Crystal record: MgRuSn2O6 (C2/m)

This crystal was derived from MgRuPb2O6 (C2/m; itself a constructed crystal) by replacing Pb by Sn.

How was it computed?
We optimised the atoms and lattice with plane-wave PBEsol in our DFT code, keeping the symmetry. For comparison we relaxed it with the machine-learned potential MACE-MPA-0.

Computing times, on virtual CPUs of a shared AMD EPYC server
Method | k-points | One run
PBEsol (our DFT code) | 7×7×7 | 84 s on 1 CPU
r2SCAN (our DFT code) | 7×7×7 | 95 s on 1 CPU
MVS (VASP) | 7×7×7 | not given
HSE06 (VASP) | 4×4×4 | not given
MACE-MPA-0 | n/a | under 1 s on 1 CPU
PBEsol+DMFT (w2dynamics) | 8×8×8 | not given
One run is the wall time to compute the 10-atom cell from scratch, at fixed geometry with those k-points, plus any analysis of its bands, orbitals and charges, which differs between methods. DMFT's k-points and times are for primitive cells, which can have fewer atoms, and one run covers its bands and all the iterations of its loop.

A machine-learned potential finds that this structure, once disturbed, distorts and gains at least 9 meV per atom. The density of states is a broadened average over interpolated bands, and can be 20% or more from the value at the Fermi level itself. Bulk MgRuSn2O6 was computed with parallel spins. At its relaxed geometry under PBEsol, the lower of two antiparallel starts ends within 15 meV per magnetic atom, so the true order is left open.

Where are the atoms?
The crystal is monoclinic, C2/m (No. 12), with a = 9.478 Å, b = 5.418 Å, c = 5.306 Å, β = 122.1°. Its sites are O 4i (0.263, 0, 0.404), 8j (0.418, 0.247, 0.174); Mg 2a (0, 0, 0); Ru 2d (0, 1/2, 1/2); Sn 4i (0.746, 0, 0.208).

What does the calculation predict?
Property | PBEsol | MACE-MPA-0
Formation energy (eV/atom) | −1.496 | −1.554
Spin moment per atom (μB) | 0.06 | n/a
Volume per atom (Å³) | 11.54 | 12.14
Bulk modulus (GPa) | 136 | 108
Density of states at E_F (states/eV per atom) | 0.34 | n/a
Shear modulus (GPa) | 50 | 33
Debye temperature from elasticity (K) | 406 | 333

It has no band gap in PBEsol, and the states at the Fermi level are mainly Ru d and O p. The hybrid HSE03 in our DFT code has no result, as its electronic state failed the program's own checks. The hybrid HSE06 in our DFT code has no result, as its electronic state failed the program's own checks. Dynamical mean-field theory (PBEsol+DMFT in w2dynamics; U = 4.8 eV and J = 0.62 eV on Ru d; a static U of 8 eV on O p) describes the paramagnet at 600 K. Such results depend on U and J, and some true Mott insulators stay metals. The paramagnet is a Fermi liquid. It has a mass enhancement of 1.9 and no large unscreened d moment.

What is known of its stability?
At 0 K, PBEsol finds it unstable, with imaginary vibration at the zone centre (down to 69i cm⁻¹).